Relaxed structures from a DFT study of Ta on W's site at the 1/2⟨111⟩ edge dislocation in W (Im-3m)

They can include metastable forms and reference structures, such as a clean host or a free molecule. Learned potentials proposed many of the starting structures, and made any amorphous part.

The defect in the dipole's cell (TaW608), relaxed in PBEsol with the first 429 atoms held:
609
Lattice="39.8148 0 0 0.4843 31.2347 -2.5757 0 0 7.7272" pbc="T T T"
W 19.298 15.622 -1.289
W 0.711 15.689 -1.291
W 3.355 15.82 -1.294
W 16.659 15.759 -1.286
W 6.01 15.929 -1.294
W 14.012 15.882 -1.284
W 8.679 15.984 -1.291
W 11.351 15.967 -1.287
W 0.592 20.234 -1.29
W 3.272 20.339 -1.292
W 16.762 20.297 -1.286
W 5.967 20.417 -1.292
W 11.377 20.444 -1.288
W 14.076 20.389 -1.286
W 8.672 20.455 -1.29
W 0.388 24.712 -1.285
W 3.152 24.807 -1.289
W 16.925 24.777 -1.291
W 5.909 24.88 -1.291
W 8.663 24.918 -1.29
W 11.415 24.911 -1.289
W 14.168 24.861 -1.289
W 40.011 29.091 -1.287
W 3.028 29.21 -1.289
W 17.08 29.177 -1.29
W 5.849 29.31 -1.29
W 14.257 29.289 -1.29
W 8.653 29.368 -1.291
W 11.45 29.361 -1.29
W 5.374 9.097 -0.057
W 7.901 9.272 -0.063
W 0.574 0.068 -0.001
W 17.627 0.074 -0.002
W 3.426 0.197 -0.001
W 14.772 0.211 -0.003
W 6.273 0.311 -0.003
W 11.928 0.324 0
W 9.102 0.365 -0.002
W 26.237 4.12 -0.001
W 29.012 4.095 0
W 31.789 4.123 0.001
W 23.455 4.192 0
W 34.573 4.195 0
W 20.657 4.295 0.002
W 37.372 4.295 -0.003
W 0.37 4.408 -0.006
W 17.84 4.415 0.005
W 3.21 4.536 -0.01
W 14.991 4.553 0.006
W 6.105 4.687 -0.01
W 12.079 4.715 -0.001
W 9.093 4.819 0
W 23.569 8.638 -0.002
W 26.292 8.576 -0.002
W 29.019 8.553 -0.001
W 31.748 8.574 0.001
W 34.474 8.634 0.002
W 20.855 8.729 0.001
W 37.193 8.722 -0.002
W 18.154 8.838 0.008
W 39.901 8.827 -0.008
W 2.76 8.949 -0.023
W 15.489 8.968 0.026
W 10.375 9.293 0.041
W 29.024 13.022 -0.001
W 31.713 13.048 0.002
W 23.664 13.137 -0.005
W 26.338 13.055 -0.004
W 34.39 13.124 0.003
W 37.052 13.234 0.002
W 21.007 13.252 -0.003
W 18.364 13.384 -0.001
W 39.701 13.363 0
W 2.523 13.502 -0.004
W 15.731 13.528 0.002
W 5.157 13.643 -0.005
W 7.801 13.742 -0.004
W 13.098 13.666 0.002
W 10.452 13.753 0
W 18.472 17.949 0.001
W 39.592 17.923 -0.003
W 2.43 18.047 -0.005
W 5.097 18.148 -0.005
W 15.82 18.071 0.002
W 7.779 18.21 -0.003
W 10.468 18.217 0
W 13.151 18.166 0.002
W 39.41 22.452 0.003
W 2.308 22.552 -0.002
W 5.031 22.632 -0.004
W 15.933 22.578 -0.001
W 7.758 22.681 -0.003
W 10.486 22.687 -0.001
W 13.212 22.651 0
W 39.164 26.873 0.003
W 2.158 26.983 0
W 16.072 27.02 -0.002
W 4.952 27.076 -0.002
W 7.733 27.134 -0.003
W 10.508 27.145 -0.002
W 13.285 27.104 -0.001
W 38.972 31.217 -0.001
W 12.895 9.13 0.063
W 7.845 6.914 1.249
W 36.509 2.071 1.286
W 19.623 2.152 1.289
W 39.346 2.193 1.285
W 2.385 2.325 1.284
W 16.77 2.29 1.288
W 13.895 2.44 1.286
W 5.261 2.468 1.286
W 8.141 2.579 1.282
W 11.014 2.568 1.288
W 28.098 6.325 1.287
W 30.85 6.332 1.288
W 22.591 6.436 1.289
W 25.346 6.362 1.287
W 33.605 6.383 1.288
W 19.829 6.534 1.292
W 36.365 6.465 1.286
W 17.058 6.646 1.3
W 39.13 6.564 1.281
W 2.091 6.674 1.271
W 4.908 6.789 1.259
W 14.248 6.765 1.31
W 11.331 6.902 1.325
W 25.418 10.831 1.284
W 28.12 10.79 1.286
W 30.826 10.796 1.288
W 33.528 10.847 1.29
W 22.728 10.913 1.284
W 36.219 10.936 1.29
W 20.054 11.022 1.287
W 38.894 11.047 1.287
W 17.401 11.149 1.293
W 1.731 11.175 1.279
W 4.355 11.326 1.27
W 14.775 11.3 1.302
W 6.958 11.479 1.267
W 9.565 11.543 1.288
W 12.173 11.461 1.306
W 36.124 15.464 1.291
W 20.178 15.576 1.285
W 38.766 15.598 1.287
W 1.592 15.734 1.284
W 17.539 15.714 1.289
W 14.896 15.844 1.292
W 4.239 15.86 1.281
W 12.24 15.945 1.29
W 6.899 15.955 1.283
W 9.57 15.986 1.287
W 38.631 20.154 1.289
W 1.483 20.271 1.284
W 17.653 20.261 1.288
W 4.169 20.369 1.283
W 6.868 20.435 1.285
W 12.278 20.431 1.289
W 14.973 20.361 1.29
W 9.574 20.457 1.287
W 1.309 24.746 1.289
W 4.072 24.835 1.286
W 15.086 24.836 1.286
W 6.828 24.898 1.285
W 9.58 24.921 1.286
W 12.332 24.899 1.287
W 1.141 29.131 1.288
W 18.025 29.135 1.285
W 3.97 29.246 1.286
W 6.786 29.336 1.285
W 12.383 29.343 1.285
W 15.196 29.255 1.286
W 9.586 29.374 1.285
W 3.644 8.994 2.544
W 6.228 9.16 2.504
W 8.746 9.3 2.54
W 18.579 0.028 2.575
W 1.525 0.112 2.575
W 4.377 0.238 2.574
W 15.724 0.166 2.573
W 7.218 0.338 2.571
W 12.874 0.291 2.574
W 10.042 0.362 2.574
W 27.163 4.106 2.575
W 29.937 4.099 2.576
W 32.716 4.143 2.576
W 24.384 4.164 2.575
W 35.505 4.226 2.575
W 21.591 4.258 2.577
W 38.308 4.331 2.572
W 1.313 4.449 2.568
W 18.781 4.373 2.579
W 15.946 4.505 2.583
W 4.167 4.583 2.566
W 7.089 4.737 2.574
W 13.058 4.661 2.581
W 10.076 4.81 2.566
W 24.476 8.614 2.573
W 27.2 8.563 2.574
W 29.928 8.555 2.576
W 32.656 8.59 2.577
W 21.758 8.696 2.575
W 35.381 8.661 2.577
W 19.052 8.8 2.581
W 38.098 8.755 2.572
W 0.982 8.865 2.564
W 16.375 8.921 2.593
W 13.754 9.07 2.625
W 11.222 9.255 2.642
W 27.232 13.038 2.573
W 29.921 13.024 2.576
W 24.554 13.105 2.571
W 32.607 13.068 2.578
W 21.891 13.211 2.572
W 35.28 13.158 2.579
W 19.244 13.339 2.574
W 37.936 13.276 2.577
W 0.766 13.408 2.574
W 16.608 13.479 2.577
W 3.401 13.55 2.571
W 13.976 13.623 2.578
W 6.037 13.683 2.571
W 11.336 13.732 2.577
W 8.685 13.758 2.573
W 37.831 17.834 2.575
W 19.353 17.905 2.576
W 0.66 17.966 2.572
W 16.705 18.033 2.577
W 3.317 18.084 2.57
W 14.043 18.138 2.578
W 5.99 18.174 2.571
W 8.675 18.219 2.573
W 11.364 18.205 2.576
W 0.498 22.487 2.577
W 16.838 22.548 2.574
W 3.215 22.581 2.572
W 14.12 22.63 2.576
W 5.939 22.653 2.572
W 8.667 22.688 2.573
W 11.395 22.68 2.575
W 40.102 26.911 2.577
W 3.09 27.016 2.574
W 17.005 26.986 2.572
W 5.88 27.1 2.573
W 8.658 27.144 2.573
W 11.433 27.137 2.574
W 14.212 27.08 2.574
W 37.07 31.13 2.574
W 3.022 6.712 3.841
W 5.87 6.835 3.829
W 5.223 11.382 3.842
W 7.826 11.514 3.846
W 34.625 1.996 3.863
W 20.57 2.109 3.864
W 37.454 2.111 3.861
W 0.48 2.236 3.86
W 17.724 2.243 3.864
W 3.342 2.372 3.86
W 14.856 2.39 3.862
W 6.223 2.512 3.862
W 11.973 2.532 3.86
W 9.099 2.584 3.859
W 26.263 6.345 3.862
W 29.015 6.322 3.863
W 31.768 6.345 3.864
W 23.51 6.408 3.863
W 34.524 6.407 3.863
W 20.75 6.499 3.866
W 37.286 6.497 3.86
W 0.238 6.599 3.854
W 17.984 6.607 3.872
W 15.193 6.724 3.884
W 8.96 6.919 3.85
W 12.319 6.864 3.899
W 26.318 10.813 3.861
W 29.022 10.786 3.862
W 31.728 10.808 3.864
W 23.624 10.882 3.859
W 34.427 10.874 3.866
W 20.943 10.983 3.861
W 37.113 10.971 3.865
W 18.283 11.105 3.866
W 39.78 11.088 3.86
W 2.609 11.222 3.852
W 15.648 11.246 3.874
W 13.041 11.413 3.883
W 10.437 11.53 3.874
W 21.058 15.53 3.86
W 37.005 15.508 3.865
W 39.646 15.643 3.862
W 18.419 15.668 3.863
W 2.473 15.778 3.858
W 15.778 15.802 3.867
W 5.124 15.897 3.857
W 13.127 15.916 3.867
W 7.788 15.974 3.86
W 10.46 15.981 3.864
W 39.518 20.195 3.863
W 2.377 20.306 3.859
W 15.868 20.331 3.865
W 5.068 20.395 3.859
W 7.77 20.447 3.861
W 13.178 20.412 3.865
W 10.476 20.453 3.863
W 2.231 24.778 3.863
W 16.005 24.808 3.861
W 4.99 24.859 3.861
W 7.746 24.911 3.861
W 10.498 24.919 3.862
W 13.25 24.882 3.862
W 39.063 29.049 3.864
W 2.086 29.171 3.863
W 16.137 29.217 3.861
W 4.91 29.28 3.861
W 13.319 29.319 3.861
W 7.72 29.356 3.861
W 10.518 29.371 3.861
W 16.676 0.12 5.149
W 5.325 0.277 5.149
W 13.822 0.253 5.149
W 8.161 0.356 5.148
W 36.438 4.259 5.149
W 39.246 4.369 5.146
W 2.259 4.491 5.142
W 5.133 4.634 5.141
W 11.078 4.768 5.137
W 25.384 8.593 5.149
W 39.001 8.79 5.146
W 1.873 8.905 5.135
W 4.513 9.043 5.108
W 7.064 9.223 5.073
W 28.128 13.027 5.149
W 25.445 13.078 5.147
W 22.777 13.173 5.147
W 20.125 13.295 5.148
W 1.645 13.455 5.149
W 4.278 13.598 5.146
W 6.918 13.717 5.147
W 38.711 17.879 5.149
W 1.544 18.008 5.147
W 4.206 18.118 5.146
W 6.884 18.195 5.147
W 4.122 22.608 5.147
W 6.848 22.669 5.148
W 6.806 27.119 5.148
W 9.583 27.148 5.149
W 15.141 27.052 5.149
W 39.438 0.025 5.15
W 2.475 0.155 5.151
W 10.984 0.347 5.151
W 25.311 4.14 5.151
W 28.088 4.098 5.151
W 30.863 4.108 5.152
W 22.524 4.224 5.152
W 33.644 4.167 5.151
W 19.72 4.334 5.154
W 16.896 4.459 5.158
W 14.028 4.606 5.156
W 8.095 4.783 5.159
W 28.11 8.556 5.15
W 30.838 8.562 5.152
W 33.565 8.611 5.153
W 22.663 8.666 5.15
W 36.287 8.69 5.151
W 19.952 8.763 5.154
W 17.263 8.878 5.163
W 14.616 9.017 5.187
W 12.057 9.2 5.225
W 9.556 9.3 5.156
W 30.817 13.033 5.152
W 33.499 13.094 5.154
W 36.167 13.195 5.154
W 38.819 13.319 5.152
W 17.486 13.431 5.151
W 14.854 13.577 5.154
W 12.218 13.703 5.154
W 9.568 13.762 5.15
W 17.589 17.992 5.153
W 14.932 18.106 5.154
W 9.572 18.221 5.15
W 12.259 18.189 5.153
W 1.403 22.52 5.151
W 15.027 22.606 5.151
W 9.577 22.69 5.15
W 12.304 22.668 5.151
W 1.223 26.947 5.152
W 4.022 27.047 5.15
W 12.358 27.123 5.15
W 38.021 31.173 5.15
W 35.567 2.032 6.438
W 21.515 2.067 6.44
W 18.675 2.197 6.44
W 38.399 2.151 6.436
W 1.431 2.28 6.436
W 15.814 2.339 6.439
W 4.301 2.42 6.437
W 12.933 2.49 6.436
W 7.182 2.55 6.436
W 10.057 2.582 6.439
W 27.181 6.332 6.438
W 29.933 6.325 6.439
W 24.428 6.383 6.439
W 32.686 6.362 6.44
W 35.444 6.435 6.438
W 21.671 6.467 6.441
W 38.208 6.53 6.435
W 1.163 6.636 6.426
W 18.907 6.569 6.446
W 3.961 6.749 6.413
W 6.849 6.882 6.393
W 27.219 10.799 6.437
W 29.924 10.788 6.439
W 32.629 10.825 6.441
W 21.835 10.947 6.436
W 24.52 10.855 6.435
W 35.324 10.903 6.442
W 38.005 11.008 6.439
W 0.849 11.131 6.433
W 19.167 11.063 6.44
W 16.523 11.196 6.447
W 3.483 11.273 6.424
W 6.089 11.435 6.417
W 8.694 11.537 6.429
W 35.241 15.422 6.443
W 37.886 15.553 6.44
W 16.128 6.685 6.456
W 13.293 6.811 6.466
W 10.273 6.922 6.451
W 13.906 11.357 6.457
W 11.304 11.501 6.455
W 27.283 19.725 -1.304
W 29.901 19.698 -1.278
W 32.502 19.815 -1.267
W 24.683 19.881 -1.309
W 22.07 20.046 -1.298
W 35.11 19.972 -1.275
W 37.746 20.111 -1.284
W 19.428 20.181 -1.29
Ta 28.427 24.294 -1.298
W 25.296 24.427 -1.318
W 34.642 24.495 -1.263
W 22.469 24.558 -1.306
W 37.435 24.605 -1.277
W 19.688 24.675 -1.296
W 28.544 28.665 -1.288
W 31.424 28.702 -1.285
W 25.665 28.75 -1.289
W 34.302 28.828 -1.286
W 22.784 28.902 -1.29
W 19.921 29.047 -1.291
W 37.167 28.964 -1.286
W 31.773 24.372 -1.245
W 26.525 22.034 -0.074
W 26.376 17.533 -0.004
W 29.027 17.475 0
W 31.679 17.526 0.003
W 34.317 17.647 0.003
W 23.739 17.663 -0.005
W 21.109 17.811 -0.002
W 36.951 17.788 0.001
W 29.013 21.904 0.015
W 23.972 22.222 -0.037
W 34.073 22.203 0.04
W 36.72 22.337 0.014
W 21.33 22.366 -0.014
W 18.644 22.481 -0.004
W 27.527 26.485 0.02
W 30.526 26.469 -0.004
W 24.571 26.633 -0.006
W 33.479 26.618 0.011
W 21.702 26.784 -0.009
W 36.341 26.753 0.009
W 18.876 26.911 -0.004
W 27.612 30.894 -0.001
W 30.437 30.889 0.002
W 24.775 30.988 0
W 33.274 30.971 0
W 21.921 31.122 0
W 36.122 31.089 -0.001
W 31.513 22.034 0.075
W 26.281 24.377 1.249
W 25.277 1.924 1.288
W 28.077 1.872 1.288
W 30.876 1.889 1.288
W 22.459 2.026 1.288
W 33.685 1.964 1.288
W 25.468 15.324 1.282
W 28.136 15.259 1.285
W 30.809 15.269 1.29
W 33.473 15.347 1.292
W 22.817 15.44 1.282
W 28.155 19.7 1.279
W 30.769 19.726 1.306
W 25.549 19.822 1.267
W 33.368 19.868 1.307
W 22.944 19.994 1.275
W 35.985 20.021 1.298
W 20.311 20.138 1.283
W 29.722 24.315 1.331
W 32.742 24.416 1.321
W 23.403 24.518 1.268
W 35.579 24.531 1.308
W 20.612 24.637 1.277
W 38.358 24.642 1.296
W 17.846 24.745 1.284
W 26.627 28.705 1.287
W 29.505 28.66 1.293
W 32.381 28.738 1.289
W 23.743 28.852 1.286
W 35.26 28.875 1.29
W 20.872 29 1.285
W 38.117 29.007 1.29
W 27.363 21.975 2.508
W 24.835 22.167 2.525
W 27.259 17.504 2.573
W 29.912 17.481 2.576
W 24.616 17.614 2.57
W 32.56 17.561 2.579
W 35.195 17.694 2.579
W 21.987 17.763 2.573
W 29.839 21.938 2.621
W 32.357 22.094 2.643
W 22.218 22.321 2.557
W 34.949 22.25 2.604
W 19.543 22.444 2.569
W 37.613 22.376 2.585
W 28.532 26.428 2.58
W 31.53 26.519 2.58
W 25.54 26.578 2.57
W 22.652 26.738 2.567
W 34.438 26.665 2.586
W 37.286 26.794 2.582
W 19.815 26.87 2.57
W 28.555 30.879 2.576
W 31.381 30.91 2.577
W 25.722 30.951 2.575
W 34.222 31.007 2.575
W 22.873 31.076 2.576
W 20.016 31.216 2.575
W 26.414 19.77 3.842
W 23.816 19.941 3.848
W 27.273 24.329 3.81
W 24.347 24.477 3.839
W 26.212 1.9 3.864
W 29.009 1.871 3.864
W 31.81 1.909 3.864
W 23.399 1.989 3.864
W 26.356 15.295 3.859
W 29.027 15.254 3.863
W 31.699 15.288 3.867
W 23.699 15.398 3.857
W 34.358 15.383 3.868
W 29.027 19.691 3.863
W 31.635 19.767 3.884
W 34.238 19.921 3.879
W 21.192 20.093 3.856
W 36.864 20.068 3.87
W 18.542 20.222 3.863
W 30.771 24.34 3.908
W 33.699 24.456 3.89
W 21.538 24.597 3.85
W 36.508 24.568 3.879
W 18.767 24.711 3.857
W 39.281 24.677 3.868
W 27.584 28.675 3.859
W 30.462 28.668 3.869
W 24.705 28.799 3.862
W 33.343 28.783 3.865
W 36.215 28.92 3.866
W 21.826 28.953 3.861
W 18.973 29.091 3.861
W 28.143 17.483 5.149
W 25.495 17.57 5.147
W 22.862 17.713 5.147
W 28.21 21.908 5.102
W 25.698 22.111 5.089
W 23.104 22.273 5.123
W 20.44 22.406 5.142
W 17.741 22.515 5.148
W 29.532 26.458 5.135
W 23.606 26.69 5.142
W 20.757 26.828 5.145
W 17.939 26.949 5.148
W 26.669 30.917 5.15
W 30.796 17.5 5.153
W 33.439 17.602 5.155
W 36.072 17.741 5.153
W 20.231 17.859 5.151
W 30.682 21.981 5.22
W 33.214 22.151 5.204
W 35.833 22.294 5.172
W 38.51 22.414 5.158
W 26.529 26.514 5.152
W 32.507 26.566 5.161
W 35.393 26.71 5.161
W 38.227 26.834 5.156
W 29.496 30.879 5.152
W 32.325 30.935 5.152
W 23.824 31.031 5.152
W 35.172 31.048 5.15
W 20.969 31.169 5.152
W 27.145 1.882 6.44
W 29.942 1.876 6.44
W 32.748 1.935 6.44
W 24.339 1.954 6.439
W 27.245 15.273 6.436
W 29.918 15.257 6.44
W 32.586 15.315 6.444
W 24.582 15.359 6.433
W 21.936 15.484 6.435
